Relaxed surfaces of CuTe2 (Pa-3)

Miller indices refer to the conventional cell with roughly a = 6.5 Å. A slab's termination, or an adsorbate's site, needn't be the most stable one. Unless it was free, the lattice is the bulk crystal's, which may come from another functional.

A (100) slab (8 Cu and 16 Te atoms), relaxed in LDA with the first 12 atoms held:
24
Lattice="6.4491 0 0 0 6.4491 0 0 0 25.5712" pbc="T T F"
Te 2.406 2.406 10.355
Te 0.819 5.63 10.355
Cu 3.225 0 11.173
Cu 0 3.225 11.173
Te 5.63 0.819 11.992
Te 4.043 4.043 11.992
Te 2.406 0.819 13.579
Te 0.819 4.043 13.579
Cu 0 0 14.398
Cu 3.225 3.225 14.398
Te 5.63 2.406 15.217
Te 4.043 5.63 15.217
Te 2.338 0.997 7.093
Te 0.887 4.221 7.093
Cu 0.11 0.111 8.079
Cu 3.115 3.335 8.079
Te 5.599 2.548 8.526
Te 4.075 5.773 8.526
Te 2.374 2.548 17.045
Te 0.85 5.773 17.045
Cu 3.335 0.111 17.492
Cu 6.339 3.335 17.492
Te 5.562 0.997 18.479
Te 4.112 4.221 18.479

A (210) slab (16 Cu and 32 Te atoms), relaxed in LDA with the first 14 atoms held:
48
Lattice="6.4491 0 0 0 14.4207 0 0 0 25.8191" pbc="T T F"
Cu 3.225 0 11.822
Cu 0 7.21 11.822
Te 5.63 3.228 12.898
Te 4.043 6.844 12.921
Te 4.043 10.438 12.898
Te 5.63 14.055 12.921
Cu 3.225 4.326 13.264
Cu 0 11.537 13.264
Te 2.406 1.808 13.608
Te 0.819 5.425 13.631
Te 0.819 9.019 13.608
Te 2.406 12.635 13.631
Cu 0 1.442 14.707
Cu 3.225 8.652 14.707
Te 5.486 0.354 7.213
Te 4.188 7.564 7.213
Te 0.902 2.332 7.795
Te 1.018 5.855 7.774
Te 2.322 9.542 7.795
Te 2.207 13.065 7.774
Cu 3.091 1.009 7.968
Cu 0.134 8.219 7.968
Cu 3.301 5.936 9.059
Cu 6.373 13.146 9.059
Te 5.707 5.336 9.855
Te 3.967 12.546 9.855
Te 4.064 1.862 10.126
Te 5.61 9.072 10.126
Cu 0.069 2.884 10.298
Cu 3.156 10.094 10.298
Te 2.462 4.064 10.735
Te 0.763 11.275 10.735
Te 0.805 0.436 10.795
Te 2.419 7.646 10.795
Te 4.023 1.054 15.84
Te 4.065 4.879 15.766
Te 5.651 8.265 15.84
Te 5.609 12.089 15.766
Cu 0.097 5.798 16.022
Cu 3.128 13.008 16.022
Te 2.388 6.929 16.57
Te 0.837 14.139 16.57
Te 0.756 3.357 16.815
Te 2.469 10.567 16.815
Cu 3.274 3.019 17.258
Cu 6.4 10.229 17.258
Te 5.311 2.523 18.639
Te 4.363 9.734 18.639

A (201) slab (16 Cu and 32 Te atoms), relaxed in LDA with the first 16 atoms held:
48
Lattice="6.4491 0 0 0 14.4207 0 0 0 25.8191" pbc="T T F"
Te 2.406 9.751 11.456
Te 4.043 13.345 11.479
Cu 3.225 1.442 11.822
Cu 0 8.652 11.822
Te 2.406 3.96 12.166
Te 4.043 7.554 12.189
Te 5.63 1.808 12.921
Te 0.819 12.635 12.898
Cu 0 4.326 13.264
Cu 3.225 11.537 13.264
Te 0.819 6.844 13.608
Te 5.63 10.438 13.631
Te 2.406 1.098 14.34
Te 4.043 4.692 14.363
Cu 0 0 14.707
Cu 3.225 7.21 14.707
Te 1.079 1.102 7.288
Te 1.013 9.955 7.649
Te 5.651 13.531 7.822
Cu 3.307 0.101 8.014
Te 3.701 7.58 8.299
Te 2.381 4.214 8.505
Cu 6.055 8.114 8.455
Cu 3.159 10.011 9.04
Te 4.208 2.167 9.105
Cu 0.284 2.851 9.101
Te 2.429 12.52 9.294
Te 5.601 10.464 9.777
Te 0.838 6.805 10.127
Cu 3.265 5.865 10.34
Cu 6.429 12.996 10.344
Te 5.607 4.64 10.743
Te 0.84 1.037 10.807
Te 4.064 13.333 14.883
Te 2.324 9.776 15.226
Te 1.011 3.801 15.676
Te 5.635 7.697 15.805
Cu 6.289 10.219 16.083
Cu 3.41 2.732 16.226
Te 5.866 1.689 16.678
Te 0.683 12.585 16.681
Cu 0.126 5.707 17.057
Cu 3.098 12.962 17.237
Te 2.48 6.723 17.3
Te 3.99 10.55 17.303
Te 4.329 4.692 17.791
Te 2.45 0.964 18.006
Te 4.916 13.97 18.596

A (302) slab (24 Cu and 48 Te atoms), relaxed in LDA:
72
Lattice="6.4491 0 0 0 23.2527 0 0 0 24.992" pbc="T T F"
Te 2.167 0.79 7.485
Te 1.07 12.197 7.825
Te 2.011 6.674 7.89
Te 3.913 4.56 8.01
Te 1.088 18.071 7.984
Te 5.659 16.021 8.147
Te 6.064 21.767 8.123
Te 3.993 10.087 8.235
Cu 3.739 22.408 8.403
Cu 6.288 5.427 8.457
Cu 3.322 16.972 8.618
Cu 0.277 0.782 9.174
Te 0.287 9.5 9.201
Cu 3.224 12.359 9.193
Te 4.269 1.572 9.299
Te 0.879 3.289 9.415
Te 2.415 14.806 9.578
Cu 3.044 8.23 9.753
Cu 0.113 19.8 9.807
Te 2.509 20.807 9.789
Te 5.632 12.875 9.881
Te 5.447 7.133 10.116
Te 4.214 18.663 10.265
Cu 3.224 3.804 10.522
Cu 6.357 15.273 10.629
Te 2.365 6.223 11.268
Te 0.74 17.674 11.373
Cu 6.35 10.771 11.51
Te 2.301 11.828 11.55
Te 0.894 0.175 11.602
Te 5.627 3.892 11.589
Cu 3.17 22.179 11.846
Te 3.917 9.573 11.901
Te 3.944 15.363 11.867
Te 5.638 21.188 12.001
Cu 6.392 6.323 12.44
Cu 3.167 17.824 12.552
Te 2.413 2.959 12.991
Cu 6.395 1.968 13.146
Te 0.719 8.784 13.125
Te 0.692 14.574 13.091
Te 4.119 0.719 13.39
Te 5.525 12.319 13.442
Te 2.402 20.255 13.403
Cu 3.125 13.376 13.482
Te 3.964 6.473 13.619
Te 5.59 17.924 13.724
Cu 3.133 8.874 14.363
Cu 0 20.343 14.47
Te 0.989 5.484 14.727
Te 2.223 17.014 14.876
Te 2.407 11.272 15.111
Te 5.733 3.34 15.203
Cu 3.338 4.347 15.185
Cu 6.269 15.917 15.239
Te 5.639 9.341 15.414
Te 4.104 20.858 15.577
Te 1.044 22.575 15.693
Cu 3.502 0.113 15.818
Cu 6.448 11.788 15.799
Te 3.512 14.647 15.791
Cu 0.098 7.175 16.375
Cu 3.064 18.72 16.535
Cu 0.514 1.739 16.589
Te 2.434 8.126 16.845
Te 0.769 14.06 16.757
Te 2.839 2.38 16.869
Te 4.312 6.076 17.009
Te 0.689 19.587 16.982
Te 5.236 17.473 17.102
Te 4.294 11.95 17.167
Te 5.391 0.105 17.507
